Relaxed surfaces of BCdCuS3 (Cc)

Miller indices refer to the conventional cell with roughly a = 6.3 Å, b = 11.0 Å, c = 6.9 Å, beta = 110.0°. A slab's termination, or an adsorbate's site, needn't be the most stable one. Unless it was free, the lattice is the bulk crystal's, which may come from another functional.

A (001) slab (8 B, 8 Cd, 8 Cu and 24 S atoms), relaxed in r2SCAN+rVV10 with the first 16 atoms held:
48
Lattice="6.2763 0 0 0.149 10.7836 0 0 0 27.4529" pbc="T T F"
S 5.05 0.684 12.706
S 1.653 1.963 12.735
S 1.986 6.076 12.706
S 4.865 7.355 12.735
B 6.113 2.12 12.939
S 5.371 3.821 12.886
B 3.049 7.511 12.939
S 2.307 9.213 12.886
Cd 2.928 3.956 13.617
Cd 6.141 9.347 13.617
Cu 3.035 0.381 13.726
Cu 6.248 5.773 13.726
S 3.258 0.44 16.003
S 5.831 2.259 15.975
S 0.194 5.832 16.003
S 2.767 7.651 15.975
Cu 0.996 2.671 8.715
S 0.506 0.587 8.989
S 3.745 6.12 9.272
B 4.997 0.459 9.496
S 0.873 7.435 9.479
S 4.477 9.587 9.548
S 3.936 1.923 9.556
B 1.969 6.014 9.593
S 1.223 4.368 9.945
Cd 2.093 9.483 10.131
Cd 4.977 4.159 10.157
Cu 5.113 7.539 10.462
Cu 1.969 1.522 10.593
B 4.049 2.076 16.186
S 2.97 3.568 16.233
B 0.986 7.462 16.191
S 6.137 8.927 16.216
Cd 0.884 0.294 16.655
Cd 4.128 5.751 16.807
Cu 0.834 3.831 17.009
Cu 3.996 9.256 17.08
S 1.004 0.4 19.289
Cd 4.782 0.391 19.265
S 0.492 4.013 19.276
S 3.62 9.116 19.347
S 4.261 5.76 19.402
Cu 1.933 2.373 19.461
B 4.94 4.078 19.527
Cd 1.792 6.149 19.476
B 1.847 9.475 19.495
S 0.629 8.232 19.851
S 4.019 2.619 20.053

A (001) slab (4 B, 4 Cd, 4 Cu and 12 S atoms), relaxed in r2SCAN+rVV10 with the first 12 atoms held:
24
Lattice="6.2014 0 0 3.1007 5.4569 0 0 0 25.2047" pbc="T T F"
S 4.017 0.729 10.458
S 7.428 3.05 10.486
S 4.549 4.357 10.637
B 6.395 4.552 10.69
Cd 6.326 0.957 11.369
Cu 3.285 2.629 11.478
S 6.134 4.728 13.726
S 3.344 2.407 13.755
S 6.666 1.1 13.906
B 2.311 0.905 13.959
Cd 8.443 4.5 14.637
Cu 5.402 2.828 14.746
S 8.036 4.736 7.179
S 2.432 1.145 7.308
S 5.311 2.386 7.33
B 4.235 0.936 7.438
Cd 4.224 4.552 7.763
Cu 7.39 2.805 8.177
Cd 3.813 1.2 16.452
S 5.075 3.295 17.088
S 8.469 4.709 17.248
Cu 7.233 2.876 17.252
B 4.097 4.814 17.322
S 1.788 0.894 17.832

A (110) slab (6 B, 6 Cd, 6 Cu and 18 S atoms), relaxed in r2SCAN+rVV10 with the first 14 atoms held:
36
Lattice="6.2763 0 0 0.9718 6.7565 0 0 0 29.1685" pbc="T T F"
Cd 5.046 4.228 11.546
S 4.753 6.625 12.406
Cd 6.224 0.61 12.461
Cu 2.03 3.847 13.433
S 6.18 2.972 13.458
B 4.011 6.246 14.066
S 2.195 6.009 14.165
S 3.321 2.461 14.699
B 5.099 2.641 14.93
S 5.074 5.658 15.396
Cu 7.089 6.568 15.946
S 5.894 2.028 16.466
Cd 1.982 2.863 16.762
S 1.69 5.26 17.622
S 0.418 1.039 7.12
Cd 2.617 1.886 7.749
S 2.863 4.359 8.178
Cu 4.882 5.085 8.717
B 6.11 0.722 8.768
S 4.277 0.494 8.99
S 6.4 3.711 9.529
B 1.903 4.039 9.703
S 0.879 0.209 10.202
Cu 2.883 1.177 10.731
S 2.694 3.401 11.273
Cd 4.059 6.179 17.551
Cu 5.395 2.46 18.648
S 3.245 1.697 18.731
S 5.296 4.704 19.242
B 0.85 5.018 19.241
B 2.277 1.397 20.277
S 0.542 1.865 20.316
Cu 3.814 5.644 20.625
S 1.699 4.946 20.826
Cd 5.373 0.111 21.255
S 3.056 0.811 21.837

A (011) slab (8 B, 8 Cd, 8 Cu and 24 S atoms), relaxed in r2SCAN+rVV10 with the first 20 atoms held:
48
Lattice="6.2014 0 0 1.9671 12.7216 0 0 0 27.3442" pbc="T T F"
S 2.21 3.439 11.731
Cd 2.092 8.102 11.743
S 3.194 10.351 12.061
Cu 5.252 9.481 12.696
Cu 4.269 3.29 12.798
S 5.001 5.445 12.899
S 6.516 11.395 12.862
B 2.161 11.535 13.008
S 0.916 0.334 13.648
Cd 1.108 4.781 13.563
B 4.278 6.727 13.938
S 2.432 6.921 13.993
Cd 3.225 0.062 14.547
S 5.311 8.12 14.534
S 4.327 2.311 14.865
Cu 6.386 1.441 15.5
Cu 7.369 7.971 15.601
S 1.448 3.355 15.666
S 1.9 10.126 15.703
B 3.294 3.495 15.812
S 6.922 8.844 7.154
S 4.478 10.624 8.114
B 6.242 10.206 8.233
Cd 2.956 8.735 8.283
Cu 6.356 7.208 8.42
S 7.342 11.353 9.053
S 6.025 5.319 9.447
S 3.323 6.788 9.912
Cu 3.256 11.298 9.953
S 1.864 0.802 10.079
B 5.191 6.74 10.209
Cu 1.868 5.138 10.316
Cd 4.233 0.219 10.603
S 5.936 8.259 10.9
B 1.101 2.062 11.114
S 5.514 2.289 11.18
Cd 4.37 9.844 16.003
B 7.423 11.561 16.626
Cd 6.292 5.142 16.719
S 5.62 11.82 16.839
S 3.913 4.732 16.983
S 0.346 0.034 17.445
Cu 3.166 6.737 17.538
S 7.192 7.165 17.763
S 4.35 8.403 18.369
B 6.177 8.487 18.608
Cd 2.747 10.426 18.579
S 6.826 9.742 19.663
